Relaxed structures: Cmcm CaSO4(010) on Ia-3 Sc2O3(100)

2 cells of CaSO4(010) on 1 of Sc2O3(100), with [101] along [001]; the film is strained by +0.2% and −0.2% in the plane and +0.2% along its normal. The learned potential PET-MAD placed the film on the substrate, for up to three pairs of terminations. DFT then relaxed up to 6 Å on each side of the interface, with the rest of the substrate held and the rest of the film rigid, and the same atoms of each slab alone.

The interface (24 Ca, 192 O, 24 S and 64 Sc atoms), relaxed in r2SCAN+rVV10:
304
Lattice="9.8413 0 0 0 9.8413 0 0 0 53.76" pbc="T T F"
O 6.272 3.726 6.954
O 8.486 6.121 6.953
Sc 5.436 2.523 8.113
Sc 7.379 4.925 8.07
Sc 9.33 7.316 8.117
Sc 2.461 0.001 8.523
O 3.631 1.706 8.802
O 1.294 8.139 8.8
O 6.395 1.089 9.103
O 8.736 3.509 9.108
O 6.023 6.335 9.107
O 8.369 8.752 9.104
O 1.22 0.989 9.609
O 6.046 3.674 9.625
O 8.712 6.167 9.625
O 3.703 8.853 9.61
Sc 7.507 2.391 10.276
Sc 7.256 7.45 10.277
Sc 5.036 0.363 10.381
Sc 9.727 9.479 10.382
Sc 2.496 2.328 10.475
Sc 9.573 4.614 10.496
Sc 5.191 5.227 10.497
Sc 2.428 7.515 10.476
O 3.816 3.744 11.301
O 1.106 6.099 11.3
O 8.817 1.152 11.359
O 5.946 8.691 11.36
O 1.144 3.413 11.611
O 3.778 6.429 11.611
O 3.425 1.072 11.682
O 1.496 8.77 11.682
O 6.117 1.499 11.81
O 8.262 3.804 11.762
O 6.502 6.04 11.762
O 8.647 8.345 11.81
Sc 2.46 4.919 12.428
Sc 7.38 0 12.513
Sc 9.483 2.446 12.844
Sc 4.604 2.463 12.839
Sc 0.318 7.379 12.839
Sc 5.28 7.397 12.844
Sc 2.46 0 13.213
Sc 7.38 4.921 13.245
O 1.17 1.522 13.904
O 6.091 3.399 13.904
O 8.671 6.442 13.904
O 3.75 8.32 13.904
O 8.32 1.066 14.008
O 3.399 3.855 14.008
O 1.522 5.987 14.008
O 6.442 8.775 14.008
O 3.855 1.17 14.359
O 8.775 3.75 14.359
O 5.987 6.091 14.359
O 1.066 8.671 14.359
Sc 0 0.351 15.298
Sc 2.46 2.46 15.298
Sc 7.381 2.46 15.298
Sc 4.921 4.57 15.298
Sc 0 5.272 15.298
Sc 2.46 7.381 15.298
Sc 7.381 7.381 15.298
Sc 4.921 9.49 15.298
O 5.987 1.17 16.237
O 1.066 3.75 16.237
O 3.855 6.091 16.237
O 8.775 8.671 16.237
O 1.522 1.066 16.588
O 6.442 3.855 16.588
O 8.32 5.987 16.588
O 3.399 8.775 16.588
O 8.671 1.522 16.692
O 3.75 3.399 16.692
O 1.17 6.442 16.692
O 6.091 8.32 16.692
Sc 7.381 0 17.407
Sc 2.46 4.921 17.407
Sc 0.351 2.46 17.759
Sc 5.272 2.46 17.759
Sc 4.57 7.381 17.759
Sc 9.49 7.381 17.759
Sc 2.46 0 18.11
Sc 7.381 4.921 18.11
O 3.75 1.522 18.825
O 8.671 3.399 18.825
O 6.091 6.442 18.825
O 1.17 8.32 18.825
O 6.442 1.066 18.929
O 1.522 3.855 18.929
O 3.399 5.987 18.929
O 8.32 8.775 18.929
O 1.066 1.17 19.28
O 5.987 3.75 19.28
O 8.775 6.091 19.28
O 3.855 8.671 19.28
Sc 4.921 0.351 20.219
Sc 2.46 2.46 20.219
Sc 7.381 2.46 20.219
Sc 0 4.57 20.219
Sc 4.921 5.272 20.219
Sc 2.46 7.381 20.219
Sc 7.381 7.381 20.219
Sc 0 9.49 20.219
O 8.775 1.17 21.158
O 3.855 3.75 21.158
O 1.066 6.091 21.158
O 5.987 8.671 21.158
O 3.399 1.066 21.509
O 8.32 3.855 21.509
O 6.442 5.987 21.509
O 1.522 8.775 21.509
O 6.091 1.522 21.613
O 1.17 3.399 21.613
O 3.75 6.442 21.613
O 8.671 8.32 21.613
Sc 7.38 0.004 22.308
Sc 2.46 4.92 22.254
Sc 4.555 2.42 22.683
Sc 9.518 2.455 22.685
Sc 0.367 7.415 22.689
Sc 5.24 7.39 22.687
Sc 2.461 9.837 23.046
Sc 7.385 4.925 23.073
O 3.317 3.792 23.735
O 1.602 6.038 23.747
O 8.353 1.069 23.817
O 1.19 1.51 23.77
O 3.728 8.326 23.787
O 6.397 8.792 23.813
O 6.061 3.421 23.865
O 8.713 6.425 23.883
O 3.872 1.125 24.193
O 8.741 3.743 24.192
O 6.03 6.108 24.189
O 1.048 8.705 24.201
Sc 4.682 4.617 24.944
Sc 7.411 2.313 25.047
Sc 0.248 5.211 24.963
Sc 7.355 7.558 25.03
Sc 0.069 0.392 25.212
Sc 2.563 2.387 25.23
Sc 4.849 9.447 25.229
Sc 2.364 7.442 25.252
O 6.144 1.01 25.857
O 1.067 3.645 25.944
O 3.846 6.167 25.914
O 8.594 8.874 25.857
O 3.808 3.525 26.298
O 1.126 6.294 26.333
O 1.539 1.079 26.596
O 8.661 1.677 26.581
O 6.113 8.17 26.56
O 3.426 8.682 26.634
Sc 7.37 0.038 27.071
Sc 2.479 4.898 27.153
Sc 4.516 7.204 27.532
Sc 0.507 2.532 27.551
O 4.351 1.511 28.128
O 6.135 3.264 28.136
O 8.869 6.471 28.442
O 0.773 8.199 28.365
Ca 2.547 9.814 28.434
O 1.732 3.711 28.563
O 3.503 5.846 28.566
O 8.284 8.826 28.621
S 5.44 2.161 28.843
S 9.342 7.78 28.915
O 6.489 1.098 29.125
Ca 7.492 4.81 29.439
O 6.007 6.631 29.433
O 0.781 1.289 29.498
O 9.074 3.071 29.518
O 4.333 8.307 29.521
O 4.907 2.733 30.118
Ca 2.958 4.485 30.252
S 0.11 2.254 30.415
S 5.125 7.385 30.381
O 9.359 7.815 30.396
Ca 7.684 9.622 30.664
O 1.035 3.063 31.222
O 4.322 6.483 31.224
O 5.968 8.173 31.315
O 9.111 1.504 31.379
O 3.526 0.737 31.519
O 8.488 5.569 31.53
O 1.865 8.816 31.52
O 6.762 3.927 31.564
Ca 5.112 2.273 32.403
S 7.627 4.769 32.427
Ca 0.293 7.256 32.428
S 2.69 9.699 32.351
O 1.894 5.618 32.636
O 6.797 0.717 32.685
O 3.509 3.896 32.687
O 8.419 8.818 32.732
O 1.827 0.675 33.255
O 8.446 3.933 33.322
O 6.793 5.638 33.281
O 3.546 8.893 33.272
Ca 0.254 2.306 33.581
S 2.687 4.776 33.556
Ca 5.117 7.256 33.563
S 7.603 9.701 33.592
O 8.486 0.673 34.442
O 1.791 3.983 34.446
O 3.565 5.594 34.442
O 6.711 8.903 34.446
O 4.25 1.522 34.599
O 6.024 3.133 34.598
O 9.17 6.442 34.599
O 1.103 8.054 34.598
Ca 7.597 4.788 35.447
Ca 2.676 9.709 35.447
S 5.137 2.328 35.464
S 0.216 7.249 35.464
O 1.014 1.443 35.799
O 9.256 3.208 35.798
O 5.935 6.364 35.799
O 4.336 8.128 35.798
O 5.938 1.447 36.34
O 4.336 3.209 36.341
O 1.017 6.368 36.34
O 9.256 8.129 36.341
S 0.217 2.327 36.675
Ca 2.677 4.79 36.693
S 5.137 7.247 36.675
Ca 7.597 9.71 36.693
O 9.172 1.522 37.542
O 1.105 3.134 37.538
O 4.251 6.443 37.542
O 6.025 8.054 37.538
O 3.563 0.673 37.694
O 6.71 3.982 37.695
O 8.484 5.594 37.694
O 1.789 8.903 37.695
Ca 5.137 2.328 38.542
Ca 0.216 7.249 38.542
S 7.597 4.788 38.56
S 2.676 9.709 38.56
O 6.796 0.747 38.894
O 3.475 3.903 38.895
O 1.875 5.668 38.894
O 8.396 8.824 38.895
O 1.875 0.748 39.437
O 8.398 3.907 39.436
O 6.796 5.669 39.437
O 3.478 8.828 39.436
Ca 0.216 2.329 39.789
S 2.677 4.787 39.771
Ca 5.137 7.25 39.789
S 7.598 9.708 39.771
O 8.486 0.673 40.634
O 1.791 3.983 40.638
O 3.565 5.594 40.634
O 6.711 8.903 40.638
O 4.25 1.522 40.79
O 6.024 3.133 40.79
O 9.17 6.442 40.79
O 1.103 8.054 40.79
S 5.137 2.328 41.647
S 0.216 7.248 41.647
Ca 7.598 4.788 41.692
Ca 2.677 9.709 41.692
O 1.058 1.495 41.985
O 9.215 3.156 41.987
O 5.979 6.416 41.985
O 4.294 8.077 41.987
O 5.941 1.461 42.539
O 4.333 3.195 42.539
O 1.02 6.381 42.539
O 9.253 8.116 42.539
S 0.218 2.326 42.872
Ca 2.676 4.79 42.941
S 5.138 7.247 42.872
Ca 7.597 9.71 42.941
O 9.223 1.481 43.749
O 1.057 3.171 43.746
O 4.302 6.402 43.749
O 5.977 8.092 43.746
O 3.509 0.715 43.987
O 6.764 3.936 43.988
O 8.43 5.635 43.987
O 1.843 8.857 43.988
Ca 5.135 2.327 44.623
Ca 0.214 7.248 44.623
S 7.598 4.786 44.892
S 2.677 9.707 44.892
O 6.75 0.716 45.118
O 3.522 3.941 45.119
O 1.829 5.637 45.118
O 8.443 8.861 45.119
O 1.821 0.706 45.737
O 8.455 3.946 45.737
O 6.742 5.627 45.737
O 3.535 8.867 45.737
Ca 0.215 2.326 45.945
Ca 5.136 7.246 45.945
S 2.675 4.788 46.026
S 7.595 9.708 46.026
O 8.462 0.735 46.829
O 1.805 3.919 46.825
O 3.541 5.655 46.829
O 6.726 8.84 46.825

The strained slab of Cmcm CaSO4(010) alone (24 Ca, 96 O and 24 S atoms), relaxed in r2SCAN+rVV10:
144
Lattice="9.8413 0 0 0 9.8413 0 0 0 32" pbc="T T F"
O 4.269 1.458 6.793
O 6.005 3.194 6.789
O 9.19 6.379 6.794
O 1.085 8.114 6.788
S 5.138 2.326 7.591
S 0.218 7.247 7.591
Ca 7.6 4.785 7.673
Ca 2.679 9.705 7.673
O 1.078 1.484 7.88
O 9.205 3.165 7.88
O 5.998 6.405 7.88
O 4.284 8.086 7.879
O 5.987 1.48 8.499
O 4.294 3.176 8.5
O 1.066 6.4 8.499
O 9.214 8.096 8.5
S 0.22 2.324 8.725
S 5.141 7.245 8.725
Ca 2.678 4.786 8.995
Ca 7.598 9.707 8.995
O 9.227 1.475 9.629
O 1.052 3.174 9.631
O 4.307 6.395 9.629
O 5.973 8.094 9.631
O 3.522 0.709 9.872
O 6.766 3.941 9.869
O 8.442 5.63 9.872
O 1.845 8.862 9.869
Ca 5.14 2.329 10.677
S 7.603 4.785 10.746
Ca 0.22 7.249 10.677
S 2.682 9.706 10.746
O 6.796 0.732 11.078
O 3.483 3.919 11.078
O 1.875 5.653 11.078
O 8.404 8.84 11.078
O 1.838 0.695 11.63
O 8.444 3.955 11.633
O 6.758 5.616 11.63
O 3.524 8.876 11.633
Ca 0.221 2.328 11.926
Ca 5.142 7.249 11.926
S 2.681 4.787 11.97
S 7.601 9.708 11.97
O 8.49 0.673 12.825
O 1.795 3.982 12.829
O 3.569 5.593 12.825
O 6.716 8.903 12.829
O 4.254 1.521 12.982
O 6.028 3.133 12.981
O 9.175 6.442 12.982
O 1.107 8.053 12.981
S 5.141 2.328 13.847
Ca 7.601 4.788 13.829
S 0.22 7.248 13.847
Ca 2.68 9.708 13.829
O 1.019 1.443 14.182
O 9.261 3.207 14.181
O 5.939 6.363 14.182
O 4.34 8.127 14.181
O 5.942 1.446 14.723
O 4.34 3.208 14.724
O 1.021 6.367 14.723
O 9.261 8.129 14.724
S 0.221 2.326 15.058
Ca 2.681 4.789 15.076
S 5.142 7.247 15.058
Ca 7.602 9.71 15.076
O 9.176 1.522 15.925
O 1.109 3.133 15.921
O 4.255 6.442 15.925
O 6.029 8.053 15.921
O 3.568 0.672 16.077
O 6.714 3.982 16.078
O 8.488 5.593 16.077
O 1.794 8.902 16.078
Ca 5.141 2.327 16.925
S 7.601 4.788 16.943
Ca 0.22 7.248 16.925
S 2.68 9.709 16.943
O 6.8 0.747 17.277
O 3.479 3.903 17.278
O 1.88 5.667 17.277
O 8.4 8.823 17.278
O 1.88 0.748 17.82
O 8.402 3.907 17.819
O 6.8 5.669 17.82
O 3.482 8.827 17.819
Ca 0.221 2.329 18.172
S 2.681 4.786 18.154
Ca 5.141 7.25 18.172
S 7.602 9.707 18.154
O 8.49 0.673 19.017
O 1.795 3.982 19.021
O 3.569 5.593 19.017
O 6.716 8.903 19.021
O 4.254 1.521 19.174
O 6.028 3.133 19.173
O 9.175 6.442 19.174
O 1.107 8.053 19.173
S 5.141 2.327 20.03
S 0.221 7.248 20.03
Ca 7.602 4.788 20.075
Ca 2.681 9.709 20.075
O 1.063 1.495 20.368
O 9.219 3.155 20.37
O 5.983 6.415 20.368
O 4.299 8.076 20.37
O 5.945 1.46 20.922
O 4.337 3.194 20.922
O 1.025 6.381 20.922
O 9.258 8.115 20.922
S 0.222 2.325 21.255
Ca 2.68 4.789 21.324
S 5.143 7.246 21.255
Ca 7.601 9.71 21.324
O 9.227 1.48 22.132
O 1.061 3.171 22.129
O 4.306 6.401 22.132
O 5.982 8.091 22.129
O 3.513 0.714 22.37
O 6.768 3.936 22.372
O 8.434 5.635 22.37
O 1.847 8.856 22.372
Ca 5.139 2.327 23.006
Ca 0.218 7.247 23.006
S 7.602 4.785 23.275
S 2.681 9.706 23.275
O 6.754 0.716 23.501
O 3.527 3.94 23.502
O 1.834 5.636 23.501
O 8.447 8.861 23.502
O 1.825 0.706 24.12
O 8.459 3.946 24.12
O 6.746 5.626 24.12
O 3.539 8.867 24.12
Ca 0.22 2.325 24.328
Ca 5.14 7.245 24.328
S 2.679 4.787 24.409
S 7.599 9.708 24.409
O 8.466 0.734 25.212
O 1.809 3.919 25.207
O 3.546 5.655 25.212
O 6.73 8.839 25.207

The interface (24 Ca, 192 O, 24 S and 64 Sc atoms), relaxed in r2SCAN+rVV10:
304
Lattice="9.8413 0 0 0 9.8413 0 0 0 53.76" pbc="T T F"
O 8.388 6.138 6.773
Sc 9.37 7.322 7.936
Sc 4.569 7.184 7.964
Sc 7.641 4.934 8.151
Sc 2.415 0.118 8.292
O 1.343 8.156 8.485
O 3.66 1.528 8.779
O 8.879 3.501 8.841
O 6.145 6.564 8.756
O 3.496 5.941 8.874
O 8.446 8.693 8.935
O 6.584 0.968 8.971
O 3.908 8.7 8.989
O 6.215 3.91 9.233
O 1.175 1.056 9.39
O 8.749 6.106 9.431
Sc 7.415 2.397 9.945
Sc 5.095 0.454 9.984
Sc 5.031 5.153 10.177
Sc 2.434 7.289 10.166
Sc 7.355 7.495 10.238
Sc 9.763 9.535 10.225
Sc 2.573 2.319 10.274
Sc 9.694 4.529 10.335
O 8.801 1.177 11.15
O 3.891 3.724 11.117
O 1.097 6.072 11.088
O 5.934 8.697 11.117
O 1.197 3.401 11.446
O 1.532 8.728 11.396
O 3.427 1.044 11.485
O 6.106 1.559 11.546
O 8.313 3.835 11.531
O 6.449 6.015 11.469
O 3.746 6.428 11.539
O 8.649 8.365 11.63
Sc 7.33 0.061 12.28
Sc 2.495 4.914 12.267
Sc 4.619 2.433 12.631
Sc 9.478 2.442 12.633
Sc 0.35 7.385 12.63
Sc 5.262 7.389 12.612
Sc 7.369 4.925 12.99
Sc 2.473 9.826 12.967
O 1.17 1.522 13.684
O 6.091 3.399 13.684
O 8.671 6.442 13.684
O 3.75 8.32 13.684
O 8.32 1.066 13.788
O 3.399 3.855 13.788
O 1.522 5.987 13.788
O 6.442 8.775 13.788
O 3.855 1.17 14.139
O 8.775 3.75 14.139
O 5.987 6.091 14.139
O 1.066 8.671 14.139
Sc 0 0.351 15.078
Sc 2.46 2.46 15.078
Sc 7.381 2.46 15.078
Sc 4.921 4.57 15.078
Sc 0 5.272 15.078
Sc 2.46 7.381 15.078
Sc 7.381 7.381 15.078
Sc 4.921 9.49 15.078
O 5.987 1.17 16.017
O 1.066 3.75 16.017
O 3.855 6.091 16.017
O 8.775 8.671 16.017
O 1.522 1.066 16.368
O 6.442 3.855 16.368
O 8.32 5.987 16.368
O 3.399 8.775 16.368
O 8.671 1.522 16.472
O 3.75 3.399 16.472
O 1.17 6.442 16.472
O 6.091 8.32 16.472
Sc 7.381 0 17.187
Sc 2.46 4.921 17.187
Sc 0.351 2.46 17.538
Sc 5.272 2.46 17.538
Sc 4.57 7.381 17.538
Sc 9.49 7.381 17.538
Sc 2.46 0 17.89
Sc 7.381 4.921 17.89
O 3.75 1.522 18.604
O 8.671 3.399 18.604
O 6.091 6.442 18.604
O 1.17 8.32 18.604
O 6.442 1.066 18.709
O 1.522 3.855 18.709
O 3.399 5.987 18.709
O 8.32 8.775 18.709
O 1.066 1.17 19.06
O 5.987 3.75 19.06
O 8.775 6.091 19.06
O 3.855 8.671 19.06
Sc 4.921 0.351 19.999
Sc 2.46 2.46 19.999
Sc 7.381 2.46 19.999
Sc 0 4.57 19.999
Sc 4.921 5.272 19.999
Sc 2.46 7.381 19.999
Sc 7.381 7.381 19.999
Sc 0 9.49 19.999
O 8.775 1.17 20.938
O 3.855 3.75 20.938
O 1.066 6.091 20.938
O 5.987 8.671 20.938
O 3.399 1.066 21.289
O 8.32 3.855 21.289
O 6.442 5.987 21.289
O 1.522 8.775 21.289
O 6.091 1.522 21.393
O 1.17 3.399 21.393
O 3.75 6.442 21.393
O 8.671 8.32 21.393
Sc 7.372 0.02 22.106
Sc 2.478 4.907 22.088
Sc 5.24 7.391 22.445
Sc 4.577 2.446 22.472
Sc 9.487 2.461 22.45
Sc 0.351 7.404 22.455
Sc 7.373 4.926 22.818
Sc 2.482 9.81 22.81
O 1.184 1.514 23.493
O 6.106 3.411 23.536
O 3.742 8.295 23.543
O 8.303 1.103 23.622
O 3.406 3.819 23.607
O 1.519 5.983 23.561
O 8.672 6.423 23.647
O 6.397 8.8 23.593
O 1.058 8.68 23.925
O 3.88 1.141 23.987
O 8.782 3.775 23.992
O 5.979 6.095 23.958
Sc 0.164 5.303 24.809
Sc 7.281 7.511 24.798
Sc 0.05 0.361 24.889
Sc 2.489 2.399 24.871
Sc 7.421 2.529 24.913
Sc 4.886 4.619 24.926
Sc 2.446 7.385 24.993
Sc 4.764 9.381 25.076
O 8.699 8.733 25.631
O 3.631 5.902 25.68
O 1.108 3.763 25.782
O 5.947 1.149 25.976
O 1.512 1.119 26.224
O 6.148 8.307 26.247
O 3.231 8.798 26.183
O 8.695 1.606 26.275
O 3.717 3.312 26.318
O 6.43 3.806 26.299
O 1.067 6.409 26.268
Sc 7.418 9.745 26.673
Sc 2.347 4.989 26.963
Sc 0.523 2.457 27.242
Sc 5.237 2.568 27.173
Ca 2.221 8.887 28.091
O 3.403 6.743 28.428
O 1.602 3.733 28.453
O 5.313 5.26 28.582
O 7.762 0.061 28.717
O 0.317 0.612 28.7
O 8.6 2.375 28.933
O 3.846 0.694 29.135
S 8.848 0.955 29.267
O 5.5 2.4 29.344
S 4.459 6.216 29.311
Ca 7.16 4.18 29.508
O 8.696 5.798 29.524
O 0.594 7.475 29.606
O 5.288 7.284 29.926
S 4.574 1.483 30.137
O 3.795 5.495 30.437
S 9.587 6.6 30.396
Ca 2.06 4.013 30.564
O 8.749 0.703 30.69
Ca 6.954 8.756 30.702
O 5.402 0.647 31.034
O 3.692 2.297 30.992
O 0.541 5.685 31.28
O 8.717 7.372 31.353
O 7.953 3.19 31.641
O 6.25 4.863 31.638
O 1.332 0.031 31.715
O 3.006 8.109 31.657
S 7.07 3.995 32.516
Ca 4.463 6.433 32.475
S 2.149 8.945 32.498
Ca 9.502 1.433 32.651
O 1.216 3.137 32.777
O 2.959 4.723 32.842
O 6.108 8.033 32.814
O 7.825 9.652 32.836
O 6.196 3.115 33.326
O 1.283 8.086 33.37
O 7.865 4.805 33.457
O 2.991 9.724 33.46
Ca 9.521 6.46 33.617
Ca 4.548 1.49 33.698
S 2.071 3.929 33.706
S 6.976 8.835 33.718
O 2.862 3.029 34.58
O 1.25 4.803 34.577
O 7.783 7.949 34.58
O 6.171 9.723 34.577
O 0.402 0.567 34.733
O 8.632 2.341 34.732
O 5.322 5.488 34.733
O 3.711 7.262 34.732
S 9.437 1.454 35.599
Ca 6.977 3.914 35.581
S 4.516 6.374 35.599
Ca 2.056 8.835 35.581
O 3.637 0.653 35.932
O 5.401 2.252 35.933
O 8.557 5.574 35.932
O 0.48 7.173 35.933
O 8.556 0.653 36.475
O 0.477 2.255 36.474
O 3.636 5.574 36.475
O 5.397 7.176 36.474
S 4.518 1.455 36.809
Ca 2.054 3.915 36.827
S 9.438 6.375 36.809
Ca 6.975 8.835 36.827
O 5.322 0.568 37.676
O 3.711 2.342 37.673
O 0.402 5.489 37.676
O 8.632 7.263 37.673
O 7.783 3.027 37.829
O 6.171 4.801 37.828
O 2.862 7.948 37.829
O 1.251 9.722 37.828
Ca 9.437 1.454 38.677
S 6.976 3.914 38.694
Ca 4.516 6.375 38.677
S 2.056 8.835 38.694
O 1.177 3.113 39.028
O 2.941 4.713 39.029
O 6.097 8.034 39.028
O 7.862 9.633 39.029
O 6.096 3.113 39.571
O 7.858 4.715 39.57
O 1.175 8.034 39.571
O 2.937 9.636 39.57
Ca 4.515 1.454 39.923
S 2.057 3.915 39.905
Ca 9.435 6.375 39.923
S 6.978 8.836 39.905
O 2.862 3.029 40.772
O 1.25 4.803 40.769
O 7.783 7.949 40.772
O 6.171 9.723 40.769
O 0.402 0.567 40.925
O 8.632 2.341 40.924
O 5.322 5.488 40.925
O 3.711 7.262 40.924
S 9.437 1.454 41.782
Ca 6.976 3.915 41.827
S 4.517 6.375 41.782
Ca 2.056 8.836 41.827
O 3.688 0.612 42.122
O 5.349 2.296 42.119
O 8.609 5.532 42.122
O 0.428 7.217 42.119
O 8.57 0.65 42.673
O 0.463 2.258 42.674
O 3.65 5.571 42.673
O 5.384 7.179 42.674
S 4.518 1.456 43.006
S 9.439 6.376 43.006
Ca 2.054 3.914 43.075
Ca 6.975 8.835 43.075
O 5.363 0.62 43.883
O 3.673 2.295 43.88
O 0.443 5.54 43.883
O 8.594 7.215 43.88
O 7.829 3.081 44.123
O 6.13 4.747 44.121
O 2.908 8.002 44.123
O 1.209 9.668 44.121
Ca 9.438 1.452 44.757
Ca 4.517 6.372 44.757
S 6.979 3.915 45.027
S 2.058 8.836 45.027
O 1.207 3.067 45.252
O 2.904 4.76 45.253
O 6.128 7.988 45.252
O 7.824 9.681 45.253
O 6.138 3.059 45.872
O 7.819 4.772 45.871
O 1.217 7.98 45.872
O 2.898 9.693 45.871
Ca 4.519 1.453 46.079
Ca 9.44 6.374 46.079
S 2.057 3.912 46.161
S 6.977 8.833 46.161
O 2.925 3.043 46.959
O 1.189 4.779 46.963
O 7.846 7.963 46.959
O 6.11 9.7 46.963
